Relaxed structures from a DFT study of Ni vacancy in Al3Ni (Pnma)

They can include metastable forms and reference structures, such as a clean host or a free molecule. Learned potentials proposed many of the starting structures, and made any amorphous part.

A periodic cell (Al96Ni31), relaxed in r2SCAN:
127
Lattice="-13.1669 0 0 -6.5835 -7.3073 -9.5349 6.5835 -7.3073 9.5349" pbc="T T T"
Al -15.346 -6.889 -8.889
Al -8.755 -6.885 -8.898
Al -12.056 -6.891 -7.788
Al -5.46 -6.899 -7.809
Ni -12.335 -9.142 -6.893
Ni -5.724 -9.137 -6.889
Al -16.409 -5.476 -6.767
Al -9.814 -5.514 -6.717
Al -7.718 -7.757 -6.551
Al -14.309 -7.72 -6.505
Al -4.381 -7.722 -5.452
Al -11.068 -7.755 -5.414
Al -6.429 -5.548 -5.261
Al -13.14 -5.483 -5.176
Ni -9.04 -9.161 -5.064
Ni -15.609 -9.148 -5.041
Ni -10.807 -5.54 -4.49
Ni -4.12 -5.485 -4.504
Al -13.256 -9.176 -4.36
Al -6.658 -9.103 -4.366
Al -8.862 -6.957 -4.202
Al -15.34 -11.375 -4.124
Al -8.747 -11.371 -4.123
Al -15.336 -6.912 -4.106
Al -15.336 -4.047 -4.112
Al -12.094 -4.037 -3.075
Al -5.306 -3.966 -3.073
Al -12.05 -11.38 -3.013
Al -5.454 -11.369 -3.021
Al -5.336 -6.95 -3.028
Al -12.111 -6.933 -3.046
Al -9.934 -9.158 -2.781
Al -3.338 -9.156 -2.769
Al -7.527 -5.35 -2.812
Ni -14.041 -5.478 -2.644
Ni -12.32 -9.149 -2.106
Ni -5.721 -9.14 -2.112
Al -10.005 -5.428 -2.069
Ni -12.321 -1.81 -2.115
Ni -5.702 -1.792 -2.11
Al -9.814 -12.781 -1.981
Al -3.23 -12.779 -1.967
Al -3.225 -5.473 -1.959
Al -14.298 -10.56 -1.721
Al -7.702 -10.559 -1.732
Al -7.69 -7.768 -1.749
Al -14.302 -7.728 -1.723
Al -14.291 -3.231 -1.733
Al -7.68 -3.102 -1.746
Al -11.005 -7.716 -0.655
Al -11.014 -3.236 -0.657
Al -4.415 -10.553 -0.618
Al -11.009 -10.545 -0.625
Al -4.417 -7.731 -0.616
Al -4.418 -3.231 -0.626
Al -13.116 -12.785 -0.399
Al -6.516 -12.767 -0.377
Al -13.101 -5.484 -0.407
Ni -9.019 -9.136 -0.269
Al -6.507 -5.502 -0.327
Ni -9.03 -1.813 -0.279
Ni -2.432 -1.823 -0.251
Ni -2.438 -9.136 -0.245
Ni -10.741 -12.781 0.27
Ni -4.141 -12.783 0.296
Ni -10.722 -5.48 0.254
Ni -4.15 -5.482 0.279
Al -6.64 -9.157 0.434
Al -0.069 -9.134 0.42
Al -6.647 -1.796 0.406
Al -0.051 -1.822 0.394
Al -8.762 -11.372 0.644
Al -8.741 -6.887 0.607
Al -2.166 -6.893 0.649
Al -8.736 -4.071 0.599
Al -2.168 -4.069 0.639
Al -2.162 -11.359 0.686
Al 1.079 -11.369 1.743
Al 1.134 -6.897 1.738
Al 1.133 -4.066 1.729
Al -5.431 -11.375 1.799
Al -5.436 -6.91 1.778
Al -5.455 -4.068 1.76
Al -9.933 -9.106 1.972
Al -3.33 -9.125 2.019
Al -9.937 -1.846 1.964
Al -3.374 -1.842 1.983
Ni -7.444 -12.782 2.114
Ni -0.866 -12.799 2.128
Ni -7.434 -5.489 2.117
Ni -0.846 -5.476 2.105
Ni -5.702 -9.155 2.692
Ni 0.855 -9.142 2.654
Al -9.809 -5.484 2.771
Al -3.217 -5.476 2.794
Al -7.712 -10.549 3.025
Al -7.696 -7.721 3.015
Al -1.095 -7.717 3.02
Al -7.725 -3.253 3.007
Al -1.111 -3.249 3.024
Al -1.189 -10.626 3.189
Al 2.211 -10.543 4.073
Al -4.406 -7.72 4.144
Al 2.162 -7.722 4.127
Al -4.435 -3.252 4.13
Al 2.162 -3.244 4.119
Al -4.22 -10.58 4.187
Al -6.522 -5.476 4.367
Al 0.073 -5.464 4.36
Ni -9.006 -9.119 4.488
Ni -2.409 -9.046 4.494
Ni -4.147 -5.474 5.043
Ni 2.436 -5.476 5.029
Al -6.616 -9.136 5.143
Al -0.071 -9.165 5.179
Al -8.752 -6.889 5.403
Al -2.155 -6.862 5.399
Al -5.469 -6.888 6.506
Al 1.131 -6.88 6.509
Al -3.37 -9.182 6.687
Al 3.256 -9.108 6.755
Ni -7.447 -5.481 6.885
Ni -0.847 -5.474 6.89
Al -7.714 -7.713 7.796
Al -1.124 -7.685 7.794
Al -4.404 -7.711 8.868
Al 2.177 -7.704 8.903

A periodic cell (Al96Ni31), relaxed in r2SCAN:
127
Lattice="-13.1669 0 0 -6.5835 -7.3073 -9.5349 6.5835 -7.3073 9.5349" pbc="T T T"
Al -15.343 -6.884 -8.876
Al -8.805 -6.915 -8.924
Al -12.015 -6.888 -7.759
Al -5.461 -6.889 -7.812
Ni -5.731 -9.132 -6.944
Ni -12.309 -9.127 -6.779
Al -16.388 -5.449 -6.756
Al -9.807 -5.467 -6.745
Al -14.301 -7.706 -6.489
Al -7.703 -7.715 -6.539
Al -4.366 -7.744 -5.506
Al -10.989 -7.721 -5.377
Al -13.114 -5.489 -5.168
Al -6.466 -5.395 -5.215
Ni -15.594 -9.156 -5.061
Ni -9.001 -9.129 -5.048
Ni -4.137 -5.53 -4.555
Ni -10.738 -5.485 -4.479
Al -13.238 -9.156 -4.361
Al -6.628 -9.142 -4.39
Al -8.742 -6.897 -4.156
Al -15.342 -4.09 -4.181
Al -8.8 -4.02 -4.151
Al -15.339 -11.38 -4.135
Al -8.727 -11.366 -4.131
Al -15.371 -6.925 -4.081
Al -5.283 -7.018 -3.113
Ni -5.364 -3.851 -3.066
Al -12.046 -11.392 -3.008
Al -5.448 -11.372 -3.041
Al -12.096 -6.895 -3.023
Al -12.091 -4.053 -3.033
Al -3.322 -9.177 -2.78
Al -9.914 -9.136 -2.782
Ni -14.079 -5.469 -2.647
Al -7.253 -5.359 -2.618
Ni -12.305 -9.141 -2.118
Ni -5.707 -9.148 -2.117
Ni -12.314 -1.826 -2.103
Al -9.802 -12.796 -1.988
Al -3.256 -12.793 -1.98
Al -9.905 -5.475 -2.029
Al -3.398 -5.328 -2.041
Al -14.338 -3.222 -1.786
Al -14.291 -10.561 -1.74
Al -7.687 -10.561 -1.73
Al -7.661 -7.763 -1.732
Al -14.303 -7.722 -1.727
Al -7.273 -3.005 -1.691
Al -4.638 -3.275 -0.732
Al -10.995 -10.551 -0.634
Al -4.417 -10.549 -0.63
Al -11.012 -7.726 -0.639
Al -4.408 -7.703 -0.64
Al -10.988 -3.231 -0.644
Al -13.117 -12.801 -0.404
Al -6.509 -12.792 -0.386
Al -13.119 -5.462 -0.409
Ni -9.013 -9.136 -0.272
Ni -2.436 -9.134 -0.262
Ni -8.939 -1.83 -0.323
Ni -2.556 -1.837 -0.35
Al -6.483 -5.554 -0.192
Ni -10.732 -12.789 0.267
Ni -4.148 -12.774 0.286
Ni -10.718 -5.476 0.251
Ni -4.142 -5.494 0.309
Al -6.629 -9.134 0.427
Al -0.062 -9.14 0.397
Al -0.116 -1.834 0.356
Al -8.689 -4.092 0.528
Al -8.749 -11.371 0.644
Al -2.17 -11.371 0.645
Al -8.767 -6.908 0.641
Al -2.242 -4.047 0.601
Al -6.647 -1.755 0.581
Al -2.166 -6.902 0.657
Al -5.454 -11.366 1.749
Al 1.126 -6.892 1.734
Al 1.12 -4.069 1.723
Al 1.129 -11.376 1.755
Al -5.4 -6.911 1.825
Al -5.411 -4.041 1.79
Al -9.91 -1.871 1.926
Al -9.93 -9.167 2.012
Al -3.342 -9.127 2.003
Al -3.372 -1.829 1.978
Ni -7.429 -12.784 2.12
Ni -0.862 -12.794 2.086
Ni -7.426 -5.488 2.125
Ni -0.858 -5.469 2.077
Ni 0.871 -9.14 2.625
Ni -5.717 -9.136 2.677
Al -9.806 -5.454 2.759
Al -3.197 -5.481 2.808
Al -7.696 -10.542 3.025
Al -1.117 -10.528 3.018
Al -7.706 -7.73 3.011
Al -7.711 -3.258 3.002
Al -1.133 -3.237 2.988
Al -1.083 -7.721 3.057
Al -4.431 -10.545 4.133
Al 2.17 -3.235 4.093
Al 2.105 -10.544 4.237
Al -4.393 -7.731 4.174
Al 2.121 -7.74 4.152
Al -4.393 -3.238 4.167
Al 0.059 -5.443 4.336
Al -6.51 -5.49 4.372
Ni -9.021 -9.131 4.501
Ni -2.418 -9.126 4.511
Ni 2.428 -5.467 5.003
Ni -4.135 -5.478 5.051
Al -6.649 -9.118 5.174
Al -0.013 -9.225 5.327
Al -8.779 -6.89 5.368
Al -2.128 -6.893 5.408
Al -5.459 -6.897 6.526
Al 1.123 -6.918 6.474
Al 3.005 -9.27 6.685
Al -3.28 -9.139 6.783
Ni -7.462 -5.508 6.874
Ni -0.839 -5.465 6.876
Al -7.755 -7.755 7.745
Al -1.09 -7.642 7.823
Al 2.057 -7.718 8.849
Al -4.387 -7.726 8.886

A periodic cell (Al96Ni31), relaxed in r2SCAN:
127
Lattice="-13.1669 0 0 -6.5835 -7.3073 -9.5349 6.5835 -7.3073 9.5349" pbc="T T T"
Al -15.323 -6.889 -8.934
Al -8.792 -6.909 -8.915
Al -12.042 -6.905 -7.774
Al -5.469 -6.894 -7.809
Ni -5.739 -9.129 -6.916
Ni -12.312 -9.139 -6.812
Al -16.407 -5.486 -6.763
Al -9.815 -5.467 -6.756
Al -14.316 -7.719 -6.513
Al -7.715 -7.712 -6.523
Al -4.399 -7.731 -5.462
Al -10.992 -7.731 -5.395
Al -13.137 -5.48 -5.174
Al -6.536 -5.486 -5.222
Ni -15.605 -9.141 -5.056
Ni -9.006 -9.14 -5.038
Ni -10.754 -5.493 -4.499
Ni -4.186 -5.481 -4.516
Al -13.243 -9.171 -4.376
Al -6.639 -9.125 -4.368
Al -8.799 -4.041 -4.201
Al -15.341 -11.372 -4.144
Al -8.71 -11.392 -4.115
Al -15.374 -6.905 -4.108
Al -8.762 -6.91 -4.128
Al -15.367 -4.054 -4.135
Al -12.111 -6.919 -3.053
Al -12.103 -4.036 -3.057
Al -12.036 -11.391 -3.002
Al -5.451 -11.388 -3.036
Al -5.367 -6.95 -3.049
Al -5.299 -3.875 -3.044
Al -9.91 -9.157 -2.777
Al -3.34 -9.149 -2.784
Ni -14.065 -5.469 -2.657
Al -7.447 -5.282 -2.471
Ni -12.309 -9.144 -2.122
Ni -5.712 -9.148 -2.114
Ni -12.302 -1.818 -2.112
Al -9.789 -12.8 -1.975
Al -3.231 -12.789 -1.974
Al -10.022 -5.482 -2.039
Al -3.254 -5.445 -1.942
Al -14.295 -10.554 -1.751
Al -14.299 -3.223 -1.752
Al -7.68 -10.591 -1.728
Al -7.664 -7.773 -1.743
Al -14.307 -7.721 -1.739
Ni -7.074 -3.154 -1.474
Al -4.415 -10.555 -0.635
Al -10.991 -10.547 -0.635
Al -11.008 -7.723 -0.645
Al -4.413 -7.714 -0.62
Al -11.015 -3.232 -0.633
Al -4.549 -3.237 -0.629
Al -13.116 -12.8 -0.411
Al -6.493 -12.829 -0.402
Al -13.104 -5.47 -0.413
Ni -9.002 -9.131 -0.282
Ni -2.433 -9.139 -0.265
Ni -9.003 -1.811 -0.303
Ni -2.523 -1.823 -0.319
Al -6.4 -5.396 -0.198
Ni -10.731 -12.788 0.268
Ni -4.142 -12.778 0.296
Ni -10.714 -5.473 0.265
Ni -4.098 -5.493 0.338
Al -6.624 -9.15 0.419
Al -0.06 -9.132 0.378
Al -8.647 -4.07 0.403
Al -0.1 -1.821 0.38
Al -6.7 -1.855 0.545
Al -8.749 -11.375 0.646
Al -2.164 -11.365 0.639
Al -8.722 -6.869 0.597
Al -2.191 -4.043 0.636
Al -2.142 -6.916 0.661
Al -5.47 -11.372 1.743
Al 1.121 -11.379 1.733
Al 1.128 -6.883 1.734
Al 1.111 -4.065 1.731
Al -5.41 -6.914 1.802
Al -5.373 -4.076 1.878
Al -9.936 -1.861 1.927
Al -9.917 -9.116 1.978
Al -3.338 -9.129 2.001
Al -3.36 -1.841 1.995
Ni -7.446 -12.794 2.115
Ni -0.867 -12.792 2.07
Ni -7.412 -5.473 2.111
Ni -0.847 -5.477 2.092
Ni 0.875 -9.13 2.595
Ni -5.721 -9.136 2.672
Al -9.789 -5.427 2.728
Al -3.173 -5.502 2.828
Al -7.707 -10.546 3.028
Al -1.093 -10.529 3.021
Al -7.703 -7.71 2.998
Al -7.736 -3.249 2.97
Al -1.121 -3.249 3.025
Al -1.086 -7.725 3.057
Al -4.44 -10.542 4.126
Al 2.142 -10.511 4.117
Al 2.127 -7.73 4.141
Al 2.166 -3.23 4.101
Al -4.39 -7.733 4.164
Al -4.381 -3.231 4.193
Al 0.061 -5.469 4.348
Al -6.508 -5.477 4.369
Ni -9.014 -9.117 4.478
Ni -2.424 -9.138 4.508
Ni 2.435 -5.46 4.99
Ni -4.125 -5.486 5.06
Al -6.648 -9.104 5.167
Al -0.063 -9.159 5.33
Al -8.763 -6.876 5.371
Al -2.13 -6.924 5.442
Al -5.449 -6.896 6.518
Al 1.172 -6.922 6.472
Al -3.212 -9.2 6.826
Al 3.204 -9.097 6.75
Ni -7.447 -5.487 6.866
Ni -0.828 -5.534 6.903
Al -0.949 -7.867 7.807
Al -7.715 -7.725 7.768
Al -4.398 -7.722 8.884
Al 2.07 -7.708 8.864

A periodic cell (Al96Ni31), relaxed in r2SCAN:
127
Lattice="-13.1669 0 0 -6.5835 -7.3073 -9.5349 6.5835 -7.3073 9.5349" pbc="T T T"
Al -15.353 -6.885 -8.872
Al -8.752 -6.898 -8.912
Al -12.043 -6.895 -7.792
Al -5.415 -6.872 -7.777
Ni -5.724 -9.151 -6.926
Ni -12.31 -9.129 -6.862
Al -9.817 -5.482 -6.76
Al -16.404 -5.467 -6.657
Al -7.686 -7.722 -6.553
Al -14.307 -7.714 -6.502
Al -4.359 -7.729 -5.522
Al -11.003 -7.717 -5.412
Al -13.13 -5.491 -5.164
Al -6.265 -5.376 -5.24
Ni -15.59 -9.158 -5.056
Ni -8.993 -9.115 -5.052
Ni -10.727 -5.484 -4.479
Al -13.231 -9.136 -4.368
Al -6.603 -9.072 -4.378
Al -8.749 -6.888 -4.176
Al -8.808 -4.037 -4.171
Al -15.336 -11.386 -4.141
Al -8.734 -11.357 -4.13
Al -15.394 -6.92 -4.095
Al -15.399 -4.109 -4.141
Al -5.083 -6.908 -3.165
Ni -5.162 -4.089 -3.176
Al -12.045 -11.383 -3.025
Al -5.451 -11.354 -3.035
Al -12.087 -6.906 -3.04
Al -12.083 -4.058 -3.042
Al -3.324 -9.172 -2.779
Al -9.913 -9.124 -2.785
Ni -14.079 -5.483 -2.675
Al -7.155 -5.402 -2.716
Ni -12.3 -9.145 -2.116
Ni -5.697 -9.11 -2.124
Ni -12.31 -1.826 -2.109
Ni -5.745 -1.753 -2.084
Al -9.807 -12.79 -2.005
Al -3.245 -12.765 -1.988
Al -9.877 -5.483 -2.029
Al -3.259 -5.389 -1.907
Al -14.3 -3.23 -1.763
Al -14.279 -10.566 -1.74
Al -7.687 -10.548 -1.732
Al -14.285 -7.736 -1.735
Al -7.638 -7.748 -1.736
Al -7.621 -3.142 -1.726
Al -4.561 -3.333 -0.74
Al -10.984 -10.551 -0.647
Al -4.42 -10.547 -0.635
Al -11.008 -7.728 -0.646
Al -4.418 -7.706 -0.628
Al -11.001 -3.236 -0.649
Al -13.107 -12.797 -0.399
Al -6.525 -12.783 -0.395
Al -13.117 -5.475 -0.42
Ni -9.008 -9.129 -0.283
Ni -2.433 -9.138 -0.268
Ni -9.012 -1.821 -0.28
Ni -2.467 -1.846 -0.295
Al -6.518 -5.504 -0.208
Ni -10.734 -12.786 0.227
Ni -10.721 -5.482 0.233
Ni -4.145 -12.79 0.274
Ni -4.142 -5.498 0.345
Al -6.639 -9.152 0.424
Al -0.055 -9.144 0.403
Al -6.633 -1.78 0.427
Al -0.082 -1.835 0.38
Al -2.168 -11.389 0.627
Al -8.757 -6.902 0.63
Al -8.736 -4.074 0.604
Al -2.209 -4.057 0.623
Al -8.76 -11.377 0.656
Al -2.157 -6.91 0.652
Al -5.467 -11.374 1.737
Al 1.131 -6.896 1.726
Al 1.125 -4.081 1.722
Al 1.185 -11.383 1.773
Al -5.429 -6.904 1.817
Al -5.425 -4.046 1.784
Al -9.922 -1.883 1.946
Al -9.927 -9.134 1.983
Al -3.347 -9.126 1.989
Al -3.362 -1.831 1.968
Ni -7.441 -12.788 2.124
Ni -0.836 -12.786 2.118
Ni -7.436 -5.488 2.129
Ni -0.851 -5.482 2.085
Ni 0.871 -9.132 2.639
Ni -5.72 -9.138 2.661
Al -9.806 -5.485 2.777
Al -3.201 -5.48 2.804
Al -7.714 -10.557 3.033
Al -1.122 -10.532 2.971
Al -7.71 -7.73 3.019
Al -7.698 -3.251 3.01
Al -1.117 -3.244 3.009
Al -1.077 -7.719 3.063
Al -4.438 -10.553 4.116
Al 2.149 -7.739 4.13
Al -4.401 -3.226 4.148
Al 2.167 -3.244 4.108
Al 2.167 -10.579 4.164
Al -4.405 -7.733 4.161
Al -6.523 -5.497 4.374
Al 0.055 -5.461 4.355
Ni -9.016 -9.144 4.495
Ni -2.418 -9.139 4.49
Ni -4.14 -5.476 5.04
Ni 2.424 -5.486 5.023
Al -0.02 -9.366 5.24
Al -6.651 -9.135 5.172
Al -8.781 -6.913 5.4
Al -2.147 -6.889 5.403
Al -5.46 -6.896 6.519
Al 1.111 -6.891 6.5
Al 3.123 -9.297 6.697
Al -3.342 -9.11 6.754
Ni -7.451 -5.503 6.87
Ni -0.846 -5.46 6.873
Al -7.732 -7.744 7.772
Al -1.133 -7.673 7.808
Al -4.409 -7.72 8.895
Al 2.185 -7.72 8.877

A periodic cell (Al96Ni31), relaxed in r2SCAN:
127
Lattice="-13.1669 0 0 -6.5835 -7.3073 -9.5349 6.5835 -7.3073 9.5349" pbc="T T T"
Al -15.352 -6.897 -8.893
Al -8.775 -6.889 -8.889
Al -12.035 -6.881 -7.782
Al -5.478 -6.903 -7.81
Ni -12.325 -9.149 -6.91
Ni -5.735 -9.136 -6.883
Al -16.418 -5.478 -6.775
Al -9.83 -5.501 -6.65
Al -14.303 -7.727 -6.527
Al -7.725 -7.713 -6.502
Al -11.088 -7.706 -5.453
Al -4.388 -7.725 -5.471
Al -13.067 -5.467 -5.178
Al -6.559 -5.446 -5.209
Ni -15.596 -9.138 -5.05
Ni -9.046 -9.089 -5.025
Ni -4.162 -5.481 -4.529
Al -13.246 -9.154 -4.355
Al -6.652 -9.108 -4.363
Al -9 -6.787 -4.178
Al -15.342 -11.374 -4.129
Al -8.76 -11.35 -4.123
Al -15.353 -6.896 -4.13
Al -15.355 -4.063 -4.122
Ni -8.791 -4.131 -4.03
Al -5.302 -6.992 -3.064
Al -11.99 -6.907 -3.077
Al -12.052 -4.03 -3.074
Al -12.053 -11.371 -3.014
Al -5.459 -11.383 -3.02
Al -5.259 -3.978 -3.03
Al -3.328 -9.155 -2.771
Al -9.967 -9.134 -2.779
Ni -13.979 -5.483 -2.703
Al -7.43 -5.475 -2.656
Ni -5.715 -9.161 -2.104
Ni -12.321 -9.141 -2.093
Ni -12.33 -1.804 -2.105
Ni -5.712 -1.805 -2.107
Al -9.832 -12.765 -1.978
Al -3.231 -12.793 -1.989
Al -3.178 -5.489 -1.954
Al -9.978 -5.35 -1.996
Al -7.724 -3.111 -1.858
Al -7.694 -7.841 -1.771
Al -14.301 -10.56 -1.725
Al -7.708 -10.576 -1.721
Al -14.263 -7.709 -1.745
Al -14.276 -3.247 -1.738
Al -4.415 -10.555 -0.617
Al -11.023 -10.55 -0.616
Al -11.021 -7.704 -0.637
Al -4.421 -7.726 -0.619
Al -11.065 -3.22 -0.601
Al -4.404 -3.229 -0.611
Al -13.128 -12.789 -0.4
Al -6.534 -12.773 -0.377
Al -13.11 -5.481 -0.396
Ni -9.037 -9.135 -0.269
Ni -2.436 -9.131 -0.275
Al -6.488 -5.47 -0.257
Ni -9.037 -1.827 -0.295
Ni -2.429 -1.825 -0.268
Ni -4.163 -12.79 0.245
Ni -10.753 -12.784 0.284
Ni -10.73 -5.476 0.299
Ni -4.132 -5.48 0.275
Al -6.648 -9.155 0.436
Al -0.084 -9.142 0.422
Al -6.661 -1.837 0.386
Al -0.077 -1.806 0.408
Al -8.775 -11.379 0.642
Al -8.739 -6.887 0.591
Al -2.159 -6.904 0.649
Al -8.739 -4.069 0.572
Al -2.187 -11.37 0.675
Al -2.157 -4.058 0.654
Al -5.403 -11.399 1.826
Al 1.053 -11.374 1.755
Al -5.424 -6.905 1.785
Al 1.11 -6.9 1.761
Al -5.43 -4.071 1.783
Al 1.104 -4.076 1.764
Al -9.953 -9.108 1.976
Al -3.346 -9.113 1.988
Al -9.942 -1.856 1.955
Al -3.356 -1.848 1.975
Ni -7.445 -12.786 2.122
Ni -0.877 -12.808 2.095
Ni -7.434 -5.485 2.104
Ni -0.859 -5.484 2.122
Ni 0.826 -9.151 2.674
Ni -5.711 -9.141 2.675
Al -9.808 -5.488 2.769
Al -3.209 -5.478 2.808
Al -7.718 -10.544 3.003
Al -7.705 -7.717 3.009
Al -1.118 -7.733 3.043
Al -7.721 -3.252 3
Al -1.135 -3.227 3.04
Al -1.266 -10.643 3.152
Al 2.193 -10.547 4.075
Al 2.151 -7.736 4.14
Al -4.425 -3.221 4.143
Al 2.164 -3.241 4.129
Al -4.294 -10.632 4.165
Al -4.421 -7.728 4.152
Al -6.533 -5.476 4.367
Al 0.043 -5.459 4.374
Ni -9.007 -9.135 4.483
Ni -2.449 -9.082 4.493
Ni -4.157 -5.465 5.04
Ni 2.427 -5.486 5.026
Al -6.616 -9.141 5.147
Al -0.109 -9.241 5.192
Al -8.755 -6.897 5.398
Al -2.19 -6.891 5.414
Al -5.468 -6.886 6.511
Al 1.111 -6.89 6.509
Al -3.396 -9.317 6.672
Al 3.258 -9.114 6.757
Ni -7.448 -5.478 6.875
Ni -0.871 -5.48 6.877
Al -7.72 -7.707 7.794
Al -1.138 -7.694 7.795
Al -4.404 -7.709 8.857
Al 2.17 -7.716 8.899

A periodic cell (Al96Ni31), relaxed in r2SCAN:
127
Lattice="-13.1669 0 0 -6.5835 -7.3073 -9.5349 6.5835 -7.3073 9.5349" pbc="T T T"
Al -15.335 -6.895 -8.888
Al -8.769 -6.905 -8.943
Al -12.045 -6.881 -7.777
Al -5.432 -6.899 -7.785
Ni -12.309 -9.123 -6.871
Ni -5.738 -9.142 -6.898
Al -16.407 -5.459 -6.756
Al -9.807 -5.48 -6.764
Al -7.733 -7.737 -6.57
Al -14.303 -7.723 -6.512
Al -4.373 -7.835 -5.449
Al -10.99 -7.716 -5.41
Al -6.684 -5.442 -5.379
Al -13.08 -5.485 -5.172
Ni -9.015 -9.135 -5.052
Ni -15.581 -9.164 -5.048
Ni -10.693 -5.486 -4.466
Al -13.211 -9.15 -4.372
Al -6.653 -9.075 -4.325
Al -4.388 -5.637 -4.226
Al -15.335 -11.385 -4.142
Al -8.749 -11.364 -4.128
Al -15.253 -6.962 -4.081
Al -8.739 -6.918 -4.122
Al -15.274 -4.042 -4.14
Al -8.748 -4.044 -4.12
Ni -5.2 -3.822 -3.063
Al -12.051 -11.38 -3.019
Al -5.46 -11.378 -3.024
Al -12.06 -6.903 -3.03
Al -12.047 -4.058 -3.035
Al -9.92 -9.129 -2.778
Al -3.384 -9.097 -2.801
Al -6.866 -5.537 -2.796
Ni -14.031 -5.469 -2.654
Ni -5.725 -9.191 -2.106
Ni -12.3 -9.141 -2.109
Ni -12.301 -1.823 -2.113
Al -9.818 -12.784 -1.99
Al -3.237 -12.767 -1.984
Al -9.802 -5.472 -2.008
Ni -5.758 -1.69 -2.04
Al -3.206 -5.337 -1.876
Al -14.308 -10.534 -1.769
Al -7.709 -10.56 -1.732
Al -7.612 -7.768 -1.729
Al -14.272 -7.721 -1.706
Al -14.267 -3.234 -1.725
Al -7.56 -3.233 -1.744
Al -4.487 -7.64 -0.768
Al -4.538 -3.27 -0.691
Al -10.989 -10.551 -0.635
Al -4.415 -10.536 -0.639
Al -11.012 -7.726 -0.638
Al -11.009 -3.239 -0.64
Al -13.098 -12.784 -0.415
Al -6.525 -12.784 -0.397
Al -13.119 -5.481 -0.395
Ni -9.01 -9.128 -0.276
Ni -2.444 -9.119 -0.277
Ni -9.005 -1.837 -0.294
Ni -2.456 -1.839 -0.289
Al -6.53 -5.501 -0.226
Ni -10.722 -5.483 0.237
Ni -10.726 -12.785 0.261
Ni -4.156 -12.785 0.273
Ni -4.152 -5.487 0.31
Al -6.621 -9.154 0.411
Al -0.064 -9.154 0.405
Al -6.646 -1.768 0.425
Al -0.069 -1.815 0.391
Al -8.746 -11.372 0.64
Al -2.19 -11.364 0.594
Al -8.754 -6.903 0.625
Al -8.728 -4.079 0.59
Al -2.204 -4.053 0.642
Al -2.2 -6.908 0.653
Al -5.459 -11.377 1.745
Al 1.123 -6.895 1.732
Al 1.119 -4.074 1.728
Al 1.15 -11.376 1.773
Al -5.414 -6.923 1.78
Al -5.428 -4.051 1.779
Al -9.929 -1.873 1.944
Ni -0.87 -12.792 1.987
Al -9.934 -9.129 1.984
Al -3.364 -9.12 1.967
Al -3.367 -1.832 1.967
Ni -7.452 -12.784 2.143
Ni -7.431 -5.491 2.125
Ni -0.859 -5.483 2.092
Ni -5.716 -9.147 2.663
Ni 0.857 -9.136 2.65
Al -9.812 -5.48 2.765
Al -3.217 -5.482 2.803
Al -7.707 -10.54 3.014
Al -1.163 -10.525 2.965
Al -7.696 -7.724 3.014
Al -7.697 -3.251 3.003
Al -1.116 -3.248 3.026
Al -1.098 -7.716 3.052
Al -4.394 -10.554 4.121
Al -4.402 -7.729 4.147
Al 2.152 -7.713 4.123
Al 2.163 -3.26 4.112
Al -4.414 -3.235 4.139
Al 2.165 -10.514 4.184
Al -6.514 -5.49 4.369
Al 0.054 -5.461 4.356
Ni -9.005 -9.126 4.486
Ni -2.417 -9.128 4.5
Ni -4.145 -5.478 5.045
Ni 2.43 -5.477 5.026
Al -0.029 -9.28 5.243
Al -6.625 -9.131 5.16
Al -8.772 -6.899 5.39
Al -2.157 -6.889 5.405
Al -5.459 -6.896 6.518
Al 1.102 -6.87 6.503
Al 3.148 -9.247 6.717
Al -3.323 -9.142 6.762
Ni -7.453 -5.496 6.876
Ni -0.865 -5.463 6.876
Al -7.732 -7.751 7.755
Al -1.152 -7.678 7.8
Al -4.401 -7.717 8.891
Al 2.184 -7.703 8.893
